Relaxed surfaces of AuCu2 (P-3m1)

Miller indices refer to the conventional cell with roughly a = 2.7 Å, c = 6.5 Å. A slab's termination, or an adsorbate's site, needn't be the most stable one. Unless it was free, the lattice is the bulk crystal's, which may come from another functional.

A (01-11) slab (4 Au and 8 Cu atoms), relaxed in r2SCAN:
12
Lattice="2.754 0 0 -1.377 6.7667 0 0 0 20.9893" pbc="T T F"
Au 0 0.222 6.915
Cu 1.377 2.607 7.381
Cu 0 4.726 7.407
Au 1.377 0.831 9.345
Cu 0 3.241 9.438
Cu 1.377 5.314 9.452
Cu 1.377 3.975 11.537
Au 0 1.691 11.644
Cu 0 6.048 11.552
Cu 0 4.563 13.583
Cu 1.377 6.682 13.608
Au 1.377 2.299 14.074

A (01-11) slab with F added as an adsorbate (12 Au, 24 Cu and 1 F atoms), relaxed in r2SCAN with the first 18 atoms held:
37
Lattice="-4.131 6.7667 0 -4.131 -6.7667 0 0 0 20.9893" pbc="T T F"
Au -4.131 -6.544 5.665
Au -5.508 0.222 5.665
Au -2.754 0.222 5.665
Cu -5.508 -4.16 6.131
Cu -2.754 -4.16 6.131
Cu -4.131 2.607 6.131
Cu -6.885 -2.041 6.157
Cu -4.131 -2.041 6.157
Cu -1.377 -2.041 6.157
Au -6.885 0.831 8.095
Au -4.131 0.831 8.095
Au -1.377 0.831 8.095
Cu -4.131 -3.526 8.188
Cu -5.508 -1.453 8.202
Cu -2.754 -1.453 8.202
Cu -5.508 3.241 8.188
Cu -2.754 3.241 8.188
Cu -4.131 5.314 8.202
Cu -5.499 -2.764 10.308
Cu -2.763 -2.764 10.308
Cu -6.878 -0.695 10.312
Cu -4.131 -0.687 10.316
Cu -1.384 -0.695 10.312
Cu -4.131 3.98 10.259
Au -4.131 -5.053 10.376
Au -5.503 1.675 10.412
Au -2.76 1.675 10.412
Cu -6.929 -2.15 12.322
Cu -1.333 -2.15 12.322
Cu -4.131 -2.149 12.356
Cu -5.653 -0.024 12.423
Cu -2.609 -0.024 12.423
Cu -4.131 6.758 12.361
Au -5.505 -4.378 12.793
Au -2.757 -4.378 12.793
Au -4.131 2.448 12.806
F -4.131 -0.535 13.702

A (01-11) slab with F added as an adsorbate (12 Au, 24 Cu and 1 F atoms), relaxed in r2SCAN with the first 18 atoms held:
37
Lattice="-4.131 6.7667 0 -4.131 -6.7667 0 0 0 20.9893" pbc="T T F"
Au -4.131 -6.544 5.665
Au -5.508 0.222 5.665
Au -2.754 0.222 5.665
Cu -5.508 -4.16 6.131
Cu -2.754 -4.16 6.131
Cu -4.131 2.607 6.131
Cu -6.885 -2.041 6.157
Cu -4.131 -2.041 6.157
Cu -1.377 -2.041 6.157
Au -6.885 0.831 8.095
Au -4.131 0.831 8.095
Au -1.377 0.831 8.095
Cu -4.131 -3.526 8.188
Cu -5.508 -1.453 8.202
Cu -2.754 -1.453 8.202
Cu -5.508 3.241 8.188
Cu -2.754 3.241 8.188
Cu -4.131 5.314 8.202
Cu -5.487 -2.761 10.306
Cu -2.754 -2.756 10.329
Cu -6.885 -0.713 10.284
Cu -4.12 -0.69 10.322
Cu -1.388 -0.69 10.322
Cu -4.152 4.006 10.306
Au -4.134 -5.051 10.382
Au -5.505 1.716 10.382
Au -2.754 1.695 10.403
Cu -6.885 -2.169 12.344
Cu -8.208 -0.029 12.34
Cu -5.562 -0.029 12.34
Cu -4.243 -2.16 12.387
Cu -2.754 0.044 12.39
Cu -5.396 4.607 12.387
Au -2.754 -4.481 12.793
Au -5.506 -4.422 12.824
Au -4.133 2.344 12.824
F -2.754 -1.468 13.691

A (01-11) slab with F added as an adsorbate (12 Au, 24 Cu and 1 F atoms), relaxed in r2SCAN with the first 18 atoms held:
37
Lattice="-4.131 6.7667 0 -4.131 -6.7667 0 0 0 20.9893" pbc="T T F"
Au -4.131 -6.544 5.665
Au -5.508 0.222 5.665
Au -2.754 0.222 5.665
Cu -5.508 -4.16 6.131
Cu -2.754 -4.16 6.131
Cu -4.131 2.607 6.131
Cu -6.885 -2.041 6.157
Cu -4.131 -2.041 6.157
Cu -1.377 -2.041 6.157
Au -6.885 0.831 8.095
Au -4.131 0.831 8.095
Au -1.377 0.831 8.095
Cu -4.131 -3.526 8.188
Cu -5.508 -1.453 8.202
Cu -2.754 -1.453 8.202
Cu -5.508 3.241 8.188
Cu -2.754 3.241 8.188
Cu -4.131 5.314 8.202
Cu -5.486 -2.781 10.28
Cu -2.776 -2.781 10.28
Cu -6.888 -0.697 10.31
Cu -4.131 -0.689 10.285
Cu -1.374 -0.697 10.31
Cu -4.131 4.001 10.288
Au -4.131 -5.095 10.445
Au -5.518 1.711 10.391
Au -2.744 1.711 10.391
Cu -6.838 -2.176 12.312
Cu -1.424 -2.176 12.312
Cu -4.131 -2.117 12.335
Cu -5.467 -0.026 12.339
Cu -2.795 -0.026 12.339
Cu -4.131 6.592 12.38
Au -5.525 -4.312 12.825
Au -2.737 -4.312 12.825
Au -4.131 2.353 12.799
F -4.131 -6.159 14.085
